Relaxed structures from a DFT study of the aqueous cleavage of the Si-N bond of Si(OH)3-NH2 (a cluster model of silicon nitride) by HF with acetic acid; 3 further explicit waters, its parts already together

They can include metastable forms and fragments. Learned potentials proposed many of the starting structures.

The reactants' complex (2 C, 1 F, 16 H, 1 N, 8 O and 1 Si atoms, singlet), relaxed in B3LYP-D4 in a continuum of water:
29
pbc="F F F"
O 1.366 0.496 -1.543
Si 0.032 1.387 -1.354
O -0.924 1.362 -2.647
O -0.71 1.149 0.064
N 0.585 3.123 -1.247
F 2.577 0.327 0.678
C 0.035 -3.106 2.59
C 0.433 -1.862 1.852
O 1.664 -1.478 2.053
O -0.35 -1.253 1.109
O -2.408 -2.15 -0.516
O -2.709 -0.564 -2.724
O 2.363 2.944 0.92
H 1.916 0.365 -0.707
H -1.625 0.64 -2.709
H -0.516 0.294 0.534
H 1.266 3.212 -0.447
H -0.183 3.784 -1.07
H 1.063 3.449 -2.097
H -1.015 -3.354 2.395
H 0.193 -2.954 3.669
H 0.685 -3.938 2.277
H 1.978 -0.674 1.464
H -1.688 -1.901 0.107
H -2.224 -3.07 -0.759
H -3.614 -0.221 -2.671
H -2.6 -1.136 -1.92
H 1.929 3.166 1.758
H 2.481 1.959 0.941

The products' complex (2 C, 1 F, 16 H, 1 N, 8 O and 1 Si atoms, singlet), relaxed in B3LYP-D4 in a continuum of water:
29
pbc="F F F"
O 0.452 2.299 -1.55
Si -1.133 1.976 -1.672
O -1.82 1.672 -0.225
O -1.464 0.763 -2.698
N -1.896 -1.184 0.25
F -1.82 3.291 -2.296
C 1.811 -2.362 -0.775
C 1.128 -1.121 -1.311
O 0.055 -1.272 -1.967
O 1.661 0.009 -1.079
O 1.636 0.558 1.583
O -0.456 2.286 1.946
O -0.046 -1.492 2.337
H -2.07 -0.166 0.142
H -1.33 1.965 0.603
H -0.895 -0.047 -2.516
H -1.267 -1.335 1.077
H -2.779 -1.688 0.373
H -1.41 -1.513 -0.599
H 2.307 -2.876 -1.615
H 2.565 -2.114 -0.018
H 1.066 -3.055 -0.358
H 0.991 1.462 -1.404
H 1.787 0.377 0.622
H 2.512 0.681 1.978
H -0.15 3.206 1.957
H 0.362 1.739 1.848
H 0.605 -0.774 2.15
H -0.402 -1.286 3.214

An intermediate (2 C, 1 F, 16 H, 1 N, 8 O and 1 Si atoms, singlet), relaxed in B3LYP-D4 in a continuum of water:
29
pbc="F F F"
O 2.038 -0.219 -0.256
Si 1.279 -1.668 -0.676
O 1.971 -2.664 -1.821
O -0.261 -1.97 -0.133
N 0.494 -0.684 -2.152
F 2.025 -2.489 0.624
C -0.123 4.146 -0.377
C 0.189 2.697 -0.604
O -0.576 1.916 -1.169
O 1.361 2.322 -0.126
O -2.239 -0.076 0.043
O -2.143 -0.399 2.762
O -0.807 -2.778 2.403
H 2.635 -0.299 0.504
H 2.518 -3.373 -1.453
H -0.35 -2.358 0.775
H 0.042 0.19 -1.838
H -0.214 -1.235 -2.646
H 1.196 -0.417 -2.848
H 0.742 4.77 -0.645
H -1.007 4.443 -0.952
H -0.318 4.296 0.698
H 1.535 1.336 -0.246
H -1.57 -0.789 -0.093
H -1.794 0.718 -0.307
H -2.243 -0.187 1.798
H -3.047 -0.482 3.099
H -0.042 -2.8 2.997
H -1.292 -1.947 2.637
